Relaxed structures from a DFT study of the reaction AlMe3 → AlMe2* + Me* (dissociative adsorption) on bare Cu(111)

They can include metastable forms and reference structures, such as a clean host or a free molecule. Learned potentials proposed many of the starting structures, and made any amorphous part.

A slab (AlC3Cu64H9), relaxed in r2SCAN+rVV10 with the first 32 atoms held:
77
Lattice="10.07 0 0 -5.035 8.7209 0 0 0 22.5" pbc="T T F"
Cu 0 1.454 6
Cu 2.518 1.454 6
Cu 5.035 1.454 6
Cu 7.553 1.454 6
Cu -1.259 3.634 6
Cu 1.259 3.634 6
Cu 3.776 3.634 6
Cu 6.294 3.634 6
Cu -2.517 5.814 6
Cu 0 5.814 6
Cu 2.517 5.814 6
Cu 5.035 5.814 6
Cu -3.776 7.994 6
Cu -1.259 7.994 6
Cu 1.259 7.994 6
Cu 3.776 7.994 6
Cu 1.259 0.727 8.056
Cu 3.776 0.727 8.056
Cu 6.294 0.727 8.056
Cu 8.811 0.727 8.056
Cu 0 2.907 8.056
Cu 2.517 2.907 8.056
Cu 5.035 2.907 8.056
Cu 7.552 2.907 8.056
Cu -1.259 5.087 8.056
Cu 1.259 5.087 8.056
Cu 3.776 5.087 8.056
Cu 6.294 5.087 8.056
Cu -2.518 7.267 8.056
Cu 0 7.267 8.056
Cu 2.518 7.267 8.056
Cu 5.035 7.267 8.056
Cu 2.511 0.002 10.092
Cu 5.028 0.004 10.088
Cu 7.542 0.002 10.087
Cu 10.063 0.004 10.093
Cu 1.251 2.184 10.097
Cu 3.771 2.185 10.092
Cu 6.284 2.188 10.096
Cu 8.802 2.186 10.097
Cu -0.01 4.365 10.097
Cu 2.51 4.365 10.093
Cu 5.026 4.386 10.136
Cu 7.545 4.365 10.09
Cu -1.271 6.545 10.096
Cu 1.251 6.548 10.087
Cu 3.789 6.533 10.138
Cu 6.267 6.535 10.137
Cu -0.011 1.466 12.135
Cu 2.506 1.46 12.136
Cu 5.023 1.452 12.119
Cu 7.545 1.452 12.125
Cu -1.265 3.637 12.135
Cu 1.241 3.636 12.135
Cu 3.747 3.619 12.113
Cu 6.303 3.628 12.134
Cu -2.509 5.809 12.133
Cu -0.003 5.821 12.125
Cu 2.481 5.813 12.106
Cu -3.778 8.027 12.114
Cu -1.264 8.006 12.119
Cu 1.245 8.002 12.128
Cu 3.758 8.025 12.106
Cu 5.019 5.823 12.37
Al 6.389 5.039 14.342
H 3.576 5.589 14.505
C 4.554 6.077 14.502
H 4.421 7.161 14.47
H 5.238 2.71 14.823
H -2.261 7.214 14.826
H 6.984 2.601 15.048
H -1.275 5.766 15.038
C 6.119 3.259 15.166
C -2.282 6.174 15.163
H 4.93 5.905 15.533
H 5.994 3.435 16.244
H -2.491 6.185 16.243

A slab (AlC3Cu64H9), relaxed in r2SCAN+rVV10 with the first 32 atoms held:
77
Lattice="10.07 0 0 -5.035 8.7209 0 0 0 22.5" pbc="T T F"
Cu 0 1.454 6
Cu 2.518 1.454 6
Cu 5.035 1.454 6
Cu 7.553 1.454 6
Cu -1.259 3.634 6
Cu 1.259 3.634 6
Cu 3.776 3.634 6
Cu 6.294 3.634 6
Cu -2.517 5.814 6
Cu 0 5.814 6
Cu 2.517 5.814 6
Cu 5.035 5.814 6
Cu -3.776 7.994 6
Cu -1.259 7.994 6
Cu 1.259 7.994 6
Cu 3.776 7.994 6
Cu 1.259 0.727 8.056
Cu 3.776 0.727 8.056
Cu 6.294 0.727 8.056
Cu 8.811 0.727 8.056
Cu 0 2.907 8.056
Cu 2.517 2.907 8.056
Cu 5.035 2.907 8.056
Cu 7.552 2.907 8.056
Cu -1.259 5.087 8.056
Cu 1.259 5.087 8.056
Cu 3.776 5.087 8.056
Cu 6.294 5.087 8.056
Cu -2.518 7.267 8.056
Cu 0 7.267 8.056
Cu 2.518 7.267 8.056
Cu 5.035 7.267 8.056
Cu 2.51 0.005 10.097
Cu 5.029 0.005 10.091
Cu 7.543 0.011 10.1
Cu 10.061 0.007 10.097
Cu 1.249 2.186 10.096
Cu 3.769 2.184 10.092
Cu 6.288 2.204 10.143
Cu 8.801 2.182 10.093
Cu -0.01 4.365 10.092
Cu 2.511 4.368 10.087
Cu 5.048 4.352 10.137
Cu 7.525 4.356 10.132
Cu -1.266 6.542 10.092
Cu 1.252 6.544 10.087
Cu 3.766 6.542 10.086
Cu 6.286 6.545 10.094
Cu 5.004 1.439 12.114
Cu -0.004 1.459 12.134
Cu 2.5 1.456 12.134
Cu -1.249 3.631 12.121
Cu 1.255 3.641 12.125
Cu 3.739 3.633 12.105
Cu -2.52 5.845 12.113
Cu -0.005 5.825 12.119
Cu 2.503 5.821 12.126
Cu 5.016 5.845 12.106
Cu -3.788 8.007 12.135
Cu -1.271 8 12.136
Cu 1.242 7.991 12.115
Cu 3.771 7.989 12.12
Cu 7.562 1.449 12.158
Cu 6.276 3.647 12.366
Al 7.664 2.924 14.338
H 7.413 0.242 14.462
H 4.836 3.411 14.503
C 5.803 3.92 14.498
H 5.647 5 14.463
H -1.077 5.129 14.89
H -0.029 3.719 15.041
C 7.433 1.114 15.122
C -1.049 4.08 15.197
H 6.184 3.759 15.529
H 6.494 1.088 15.689
H 8.261 0.952 15.821
H -1.237 4.049 16.28

A slab (AlC3Cu64H9), relaxed in r2SCAN+rVV10 with the first 32 atoms held:
77
Lattice="10.07 0 0 -5.035 8.7209 0 0 0 22.5" pbc="T T F"
Cu 0 1.454 6
Cu 2.518 1.454 6
Cu 5.035 1.454 6
Cu 7.552 1.454 6
Cu -1.259 3.634 6
Cu 1.259 3.634 6
Cu 3.776 3.634 6
Cu 6.294 3.634 6
Cu -2.518 5.814 6
Cu 0 5.814 6
Cu 2.518 5.814 6
Cu 5.035 5.814 6
Cu -3.776 7.994 6
Cu -1.259 7.994 6
Cu 1.259 7.994 6
Cu 3.776 7.994 6
Cu 1.259 0.727 8.056
Cu 3.776 0.727 8.056
Cu 6.294 0.727 8.056
Cu 8.811 0.727 8.056
Cu 0 2.907 8.056
Cu 2.518 2.907 8.056
Cu 5.035 2.907 8.056
Cu 7.552 2.907 8.056
Cu -1.259 5.087 8.056
Cu 1.259 5.087 8.056
Cu 3.776 5.087 8.056
Cu 6.294 5.087 8.056
Cu -2.518 7.267 8.056
Cu 0 7.267 8.056
Cu 2.518 7.267 8.056
Cu 5.035 7.267 8.056
Cu 2.509 0.003 10.098
Cu 5.031 0.002 10.089
Cu 7.544 0.005 10.095
Cu 10.058 0.002 10.089
Cu -1.266 2.191 10.106
Cu 1.25 2.186 10.098
Cu 3.769 2.186 10.098
Cu 6.285 2.191 10.107
Cu -0.013 4.361 10.106
Cu 2.509 4.369 10.089
Cu 5.032 4.361 10.106
Cu 7.544 4.365 10.129
Cu -1.273 6.543 10.107
Cu 1.25 6.545 10.094
Cu 3.768 6.545 10.095
Cu 6.291 6.543 10.107
Cu -0.003 1.45 12.119
Cu 5.017 1.45 12.119
Cu 7.542 1.444 12.123
Cu 2.507 1.459 12.138
Cu 1.26 3.638 12.12
Cu 3.754 3.638 12.12
Cu 0.003 5.827 12.123
Cu 2.507 5.82 12.133
Cu 5.011 5.827 12.122
Cu -3.792 8.011 12.12
Cu -1.264 8.011 12.119
Cu 1.25 7.999 12.133
Cu 3.765 8 12.133
Cu -1.266 3.638 12.185
Cu 6.28 3.638 12.184
Cu -2.528 5.823 12.184
Al 7.544 4.365 14.411
H -0.793 2.342 14.73
H 5.817 2.339 14.737
H 0.093 3.877 14.728
H 4.928 3.872 14.733
H -3.416 6.872 14.736
H -1.644 6.877 14.73
C -0.864 3.406 14.968
C 5.886 3.404 14.975
C -2.527 6.281 14.974
H -0.973 3.471 16.064
H 5.992 3.469 16.071
H -2.522 6.159 16.07

A slab (AlC3Cu64H9), relaxed in r2SCAN+rVV10 with the first 32 atoms held:
77
Lattice="10.07 0 0 -5.035 8.7209 0 0 0 22.5" pbc="T T F"
Cu 0 1.454 6
Cu 2.518 1.454 6
Cu 5.035 1.454 6
Cu 7.553 1.454 6
Cu -1.259 3.634 6
Cu 1.259 3.634 6
Cu 3.776 3.634 6
Cu 6.294 3.634 6
Cu -2.517 5.814 6
Cu 0 5.814 6
Cu 2.517 5.814 6
Cu 5.035 5.814 6
Cu -3.776 7.994 6
Cu -1.259 7.994 6
Cu 1.259 7.994 6
Cu 3.776 7.994 6
Cu 1.259 0.727 8.056
Cu 3.776 0.727 8.056
Cu 6.294 0.727 8.056
Cu 8.811 0.727 8.056
Cu 0 2.907 8.056
Cu 2.517 2.907 8.056
Cu 5.035 2.907 8.056
Cu 7.552 2.907 8.056
Cu -1.259 5.087 8.056
Cu 1.259 5.087 8.056
Cu 3.776 5.087 8.056
Cu 6.294 5.087 8.056
Cu -2.518 7.267 8.056
Cu 0 7.267 8.056
Cu 2.518 7.267 8.056
Cu 5.035 7.267 8.056
Cu 2.51 0.001 10.097
Cu 5.027 0.028 10.129
Cu 7.545 0.002 10.1
Cu 10.061 0.009 10.102
Cu 1.253 2.19 10.083
Cu 3.768 2.184 10.108
Cu 6.287 2.187 10.108
Cu 8.804 2.187 10.078
Cu 2.522 4.346 10.143
Cu -0.004 4.37 10.081
Cu 5.026 4.364 10.099
Cu 7.527 4.35 10.127
Cu -3.779 6.545 10.097
Cu -1.264 6.541 10.094
Cu 1.244 6.541 10.096
Cu 3.765 6.544 10.09
Cu 2.473 1.441 12.118
Cu 7.577 1.444 12.112
Cu -0.003 1.462 12.143
Cu -1.261 3.647 12.132
Cu -2.526 5.823 12.134
Cu -0.015 5.817 12.145
Cu 2.506 5.828 12.124
Cu 5.023 5.854 12.106
Cu -3.788 8 12.143
Cu -1.272 7.996 12.129
Cu 1.25 7.995 12.132
Cu 3.768 7.998 12.139
Cu 5.025 1.465 12.201
Cu 1.228 3.63 12.164
Cu 3.776 3.636 12.196
Cu 6.279 3.641 12.198
C 5.02 2.917 13.854
H 5.025 1.903 14.284
Al -0.146 2.867 14.276
H 4.146 3.423 14.291
H 5.9 3.422 14.282
H 1.947 4.408 14.798
H 7.761 1.495 14.884
C 1.321 3.679 15.319
C 8.514 2.086 15.412
H 1.976 2.881 15.689
H 7.996 2.888 15.951
H 8.975 1.439 16.167
H 0.889 4.178 16.195

A slab (AlC3Cu64H9), relaxed in r2SCAN+rVV10 with the first 32 atoms held:
77
Lattice="10.07 0 0 -5.035 8.7209 0 0 0 22.5" pbc="T T F"
Cu 0 1.454 6
Cu 2.518 1.454 6
Cu 5.035 1.454 6
Cu 7.553 1.454 6
Cu -1.259 3.634 6
Cu 1.259 3.634 6
Cu 3.776 3.634 6
Cu 6.294 3.634 6
Cu -2.517 5.814 6
Cu 0 5.814 6
Cu 2.517 5.814 6
Cu 5.035 5.814 6
Cu -3.776 7.994 6
Cu -1.259 7.994 6
Cu 1.259 7.994 6
Cu 3.776 7.994 6
Cu 1.259 0.727 8.056
Cu 3.776 0.727 8.056
Cu 6.294 0.727 8.056
Cu 8.811 0.727 8.056
Cu 0 2.907 8.056
Cu 2.517 2.907 8.056
Cu 5.035 2.907 8.056
Cu 7.552 2.907 8.056
Cu -1.259 5.087 8.056
Cu 1.259 5.087 8.056
Cu 3.776 5.087 8.056
Cu 6.294 5.087 8.056
Cu -2.518 7.267 8.056
Cu 0 7.267 8.056
Cu 2.518 7.267 8.056
Cu 5.035 7.267 8.056
Cu 2.511 0.006 10.088
Cu 5.04 0.002 10.121
Cu 7.544 0.004 10.095
Cu 1.253 2.186 10.091
Cu 3.77 2.187 10.09
Cu 6.296 2.179 10.114
Cu 8.791 2.178 10.117
Cu -0.007 4.365 10.095
Cu 2.511 4.366 10.085
Cu 5.027 4.366 10.064
Cu 7.546 4.367 10.093
Cu -1.27 6.543 10.102
Cu 6.284 6.538 10.111
Cu 1.255 6.558 10.121
Cu 3.773 6.552 10.129
Cu 5.015 8.719 10.113
Cu 0.022 1.477 12.115
Cu 2.505 1.459 12.132
Cu 4.992 1.482 12.128
Cu -1.272 3.642 12.13
Cu 1.25 3.64 12.134
Cu 3.766 3.649 12.132
Cu 6.286 3.65 12.126
Cu -0.014 5.819 12.129
Cu 2.503 5.778 12.133
Cu -3.783 8 12.119
Cu -1.274 7.998 12.129
Cu 7.543 1.448 12.196
Cu -2.524 5.814 12.151
Cu 5.027 5.8 12.168
Cu 1.26 8.009 12.199
Cu 3.753 8.01 12.19
C 7.545 0.003 13.859
H 7.541 1.018 14.286
Al 5.039 4.188 14.27
H 1.632 8.219 14.292
H 3.387 8.219 14.291
H 5.293 6.783 14.769
H 4.937 1.633 14.889
C 5.03 5.869 15.307
C 5.052 2.584 15.414
H 4.033 6.011 15.741
H 5.991 2.547 15.979
H 4.24 2.66 16.147
H 5.736 5.76 16.139

A slab (AlC3Cu64H9), relaxed in r2SCAN+rVV10 with the first 32 atoms held:
77
Lattice="10.07 0 0 -5.035 8.7209 0 0 0 22.5" pbc="T T F"
Cu 0 1.454 6
Cu 2.518 1.454 6
Cu 5.035 1.454 6
Cu 7.553 1.454 6
Cu -1.259 3.634 6
Cu 1.259 3.634 6
Cu 3.776 3.634 6
Cu 6.294 3.634 6
Cu -2.517 5.814 6
Cu 0 5.814 6
Cu 2.517 5.814 6
Cu 5.035 5.814 6
Cu -3.776 7.994 6
Cu -1.259 7.994 6
Cu 1.259 7.994 6
Cu 3.776 7.994 6
Cu 1.259 0.727 8.056
Cu 3.776 0.727 8.056
Cu 6.294 0.727 8.056
Cu 8.811 0.727 8.056
Cu 0 2.907 8.056
Cu 2.517 2.907 8.056
Cu 5.035 2.907 8.056
Cu 7.552 2.907 8.056
Cu -1.259 5.087 8.056
Cu 1.259 5.087 8.056
Cu 3.776 5.087 8.056
Cu 6.294 5.087 8.056
Cu -2.518 7.267 8.056
Cu 0 7.267 8.056
Cu 2.518 7.267 8.056
Cu 5.035 7.267 8.056
Cu 2.515 0.013 10.102
Cu 5.025 0.007 10.09
Cu 7.545 0.004 10.103
Cu 10.062 0.005 10.103
Cu 1.237 2.171 10.14
Cu 3.767 2.188 10.063
Cu 6.303 2.172 10.129
Cu 8.803 2.183 10.099
Cu 0 4.363 10.098
Cu 2.515 4.361 10.089
Cu 5.021 4.359 10.091
Cu 7.538 4.363 10.097
Cu -1.267 6.547 10.107
Cu 1.253 6.539 10.097
Cu 6.284 6.54 10.093
Cu 3.768 6.568 10.13
Cu 5.009 1.45 12.132
Cu 1.254 3.649 12.143
Cu 3.76 3.631 12.141
Cu 6.279 3.646 12.136
Cu -1.269 3.673 12.104
Cu -2.53 5.82 12.141
Cu -0.008 5.818 12.142
Cu 2.508 5.812 12.132
Cu 5.025 5.814 12.13
Cu -3.758 7.982 12.101
Cu 1.218 7.984 12.106
Cu -0.019 1.457 12.195
Cu 2.526 1.465 12.16
Cu 7.547 1.453 12.191
Cu -1.264 8 12.159
Cu 3.767 8.006 12.201
C 8.777 0.744 13.851
H 7.89 1.242 14.276
H -0.425 1.262 14.286
Al 3.884 2.222 14.28
H 3.751 8.453 14.287
H 6.227 3.291 14.842
H 1.818 0.74 14.923
C 2.334 1.609 15.34
H 1.598 2.416 15.427
C 5.418 2.792 15.381
H 5.84 1.913 15.884
H 5.068 3.471 16.166
H 2.665 1.35 16.352

A slab (AlC3Cu64H9), relaxed in r2SCAN+rVV10 with the first 32 atoms held:
77
Lattice="10.07 0 0 -5.035 8.7209 0 0 0 22.5" pbc="T T F"
Cu 0 1.454 6
Cu 2.518 1.454 6
Cu 5.035 1.454 6
Cu 7.552 1.454 6
Cu -1.259 3.634 6
Cu 1.259 3.634 6
Cu 3.776 3.634 6
Cu 6.294 3.634 6
Cu -2.518 5.814 6
Cu 0 5.814 6
Cu 2.518 5.814 6
Cu 5.035 5.814 6
Cu -3.776 7.994 6
Cu -1.259 7.994 6
Cu 1.259 7.994 6
Cu 3.776 7.994 6
Cu 1.259 0.727 8.056
Cu 3.776 0.727 8.056
Cu 6.294 0.727 8.056
Cu 8.811 0.727 8.056
Cu 0 2.907 8.056
Cu 2.518 2.907 8.056
Cu 5.035 2.907 8.056
Cu 7.552 2.907 8.056
Cu -1.259 5.087 8.056
Cu 1.259 5.087 8.056
Cu 3.776 5.087 8.056
Cu 6.294 5.087 8.056
Cu -2.518 7.267 8.056
Cu 0 7.267 8.056
Cu 2.518 7.267 8.056
Cu 5.035 7.267 8.056
Cu -0.009 0.019 10.114
Cu 2.515 0.011 10.111
Cu 5.026 0.003 10.094
Cu 7.544 0.019 10.117
Cu 1.247 2.177 10.13
Cu 3.767 2.184 10.064
Cu 6.296 2.179 10.116
Cu 8.803 2.186 10.095
Cu -0.017 4.355 10.121
Cu 2.509 4.364 10.085
Cu 5.026 4.363 10.09
Cu 7.554 4.355 10.122
Cu -1.267 6.549 10.103
Cu 1.252 6.544 10.095
Cu 3.768 6.543 10.091
Cu 6.286 6.543 10.089
Cu 5.016 1.452 12.129
Cu 3.758 3.637 12.131
Cu 1.283 3.664 12.134
Cu 6.248 3.658 12.128
Cu -2.529 5.825 12.129
Cu -0.011 5.823 12.13
Cu 2.507 5.819 12.135
Cu 5.024 5.823 12.132
Cu -3.785 7.998 12.12
Cu 1.244 8.002 12.13
Cu 3.766 7.964 12.116
Cu -0.025 1.466 12.191
Cu 2.526 1.467 12.168
Cu 7.553 1.465 12.196
Cu -1.271 3.626 12.199
Cu -1.262 8 12.152
C 8.802 2.182 13.859
H -0.394 1.673 14.291
H 7.92 1.68 14.286
Al 3.914 2.269 14.27
H -1.267 3.196 14.29
H 1.807 0.747 14.787
H 6.079 3.631 14.883
C 2.434 1.473 15.309
C 5.33 3.032 15.408
H 1.783 2.276 15.672
H 5.852 2.223 15.932
H 2.859 0.974 16.188
H 4.873 3.668 16.174
